Relaxed structures from a DFT study of the aqueous equilibrium [Pb(HO2)(H2O2)(OH)(H2O)] + HO2⁻ ⇌ [Pb(HO2)3(H2O)]⁻ + H2O; ligand, in any protonation state: peroxide

They can include metastable forms and fragments. Learned potentials proposed many of the starting structures.

A dissolved species (3 H, 6 O and 1 Pb atoms, charge -1, singlet), relaxed in B3LYP-D4 in a continuum of water:
10
pbc="F F F"
Pb -0.624 -1.128 -1.092
O -0.081 0.792 -2.258
O -0.36 2.002 -1.476
O 1.293 -1.85 1.223
O 1.114 -0.657 0.399
O -1.639 0.497 0.285
O -0.873 0.698 1.518
H 2.097 -2.246 0.847
H -0.923 1.633 -0.734
H -0.005 0.258 1.287

A dissolved species (3 H, 6 O and 1 Pb atoms, charge -1, singlet), relaxed in B3LYP-D4 in a continuum of water:
10
pbc="F F F"
Pb 0.536 1.003 1.567
O 0.901 1.339 -0.733
O -0.369 1.319 -1.46
O -1.645 -1.037 0.484
O -1.571 0.408 0.704
O 1.512 -1.218 -0.484
O 0.96 -1.203 0.872
H -1 0.968 -0.761
H 1.359 -0.27 -0.778
H -0.683 -1.309 0.588

A dissolved species (3 H, 6 O and 1 Pb atoms, charge -1, singlet), relaxed in B3LYP-D4 in a continuum of water:
10
pbc="F F F"
Pb 0.632 0.866 1.702
O 1.074 1.245 -0.597
O -0.172 1.561 -1.299
O -1.694 -0.969 0.353
O -1.458 0.428 0.71
O 0.922 -1.374 -0.402
O 1.317 -1.226 1.004
H -0.85 1.15 -0.685
H 1.064 -0.436 -0.734
H -0.835 -1.246 -0.053

A dissolved species with 12 outer waters (27 H, 18 O and 1 Pb atoms, charge -1, singlet), relaxed in B3LYP-D4 in a continuum of water:
46
pbc="F F F"
Pb 1.035 1.735 0.659
O 2.441 1.241 -1.147
O 2.256 1.95 -2.398
O -1.354 -0.175 -0.093
O -0.953 1.146 -0.549
O 1.699 -1.236 -0.696
O 1.042 -0.753 0.514
H 1.385 1.585 -2.721
H 2.004 -0.375 -1.108
H -0.44 -0.581 0.144
O -1.637 -4.033 0.248
H -2.479 -4.139 0.717
H -1.832 -3.395 -0.479
O 0.327 -2.906 1.912
H 0.65 -2.127 1.38
H -0.373 -3.312 1.351
O -2.213 0.371 2.486
H -1.715 -0.277 3.04
H -1.951 0.161 1.559
O -0.772 -1.492 3.947
H -0.392 -2.071 3.23
H -1.341 -2.077 4.469
O -2.292 3.364 0.105
H -2.224 3.373 1.087
H -1.963 2.455 -0.132
O -2.046 -2.155 -1.763
H -2.962 -2.089 -2.075
H -1.88 -1.33 -1.234
O 4.281 -1.627 0.374
H 4.62 -0.73 0.162
H 3.367 -1.608 0.014
O 4.979 1 -0.421
H 5.127 1.629 0.301
H 4.038 1.168 -0.721
O 0.268 3.928 -0.688
H -0.685 3.923 -0.411
H 0.657 4.703 -0.254
O -1.887 3.036 2.856
H -1.996 2.05 2.794
H -2.595 3.332 3.447
O -0.146 0.984 -3.081
H -0.105 0.035 -3.334
H -0.5 0.997 -2.147
O -0.119 -1.755 -3.699
H -0.481 -1.941 -4.578
H -0.845 -1.985 -3.07

A dissolved species with 12 outer waters (29 H, 19 O and 1 Pb atoms, charge -1, singlet), relaxed in B3LYP-D4 in a continuum of water:
49
pbc="F F F"
Pb 0.464 -0.478 0.655
O 0.491 1.453 -0.695
O -0.52 2.417 -0.3
O -2.368 0.504 -0.555
O -1.878 -0.372 0.499
O 1.732 -1.361 -2.233
O 0.557 -1.662 -1.43
H -1.345 1.881 -0.435
H 1.476 -0.506 -2.686
H -2.22 -0.051 -1.375
O 0.128 2.033 2.339
H -0.173 2.36 1.46
H 1.082 2.275 2.396
O 0.92 -4.165 -0.703
H 0.806 -3.205 -0.983
H 1.681 -4.167 -0.103
O 0.984 1.01 -3.249
H 1.822 1.513 -3.351
H 0.679 1.258 -2.331
O -3.05 -2.694 -0.336
H -2.493 -3.447 -0.032
H -2.634 -1.891 0.07
O -1.433 -4.818 0.494
H -0.543 -4.599 0.111
H -1.308 -4.789 1.454
O 3.074 2.036 -0.371
H 2.085 1.945 -0.471
H 3.382 1.097 -0.375
O -1.86 -1.288 -2.494
H -2.345 -1.952 -1.958
H -0.911 -1.422 -2.21
O 3.756 -0.64 -0.55
H 3.03 -0.953 -1.15
H 3.628 -1.128 0.277
O -1.869 2.088 4.164
H -1.08 2.113 3.565
H -1.534 1.743 5.005
O 3.398 2.484 -3.102
H 4.18 1.994 -3.397
H 3.386 2.376 -2.12
O 2.831 2.645 2.304
H 3.348 1.999 2.808
H 3.011 2.431 1.353
O -4.863 1.157 0.597
H -4.095 0.966 0.019
H -4.518 0.887 1.476
O -3.316 0.14 2.737
H -2.739 -0.037 1.949
H -2.832 0.817 3.261
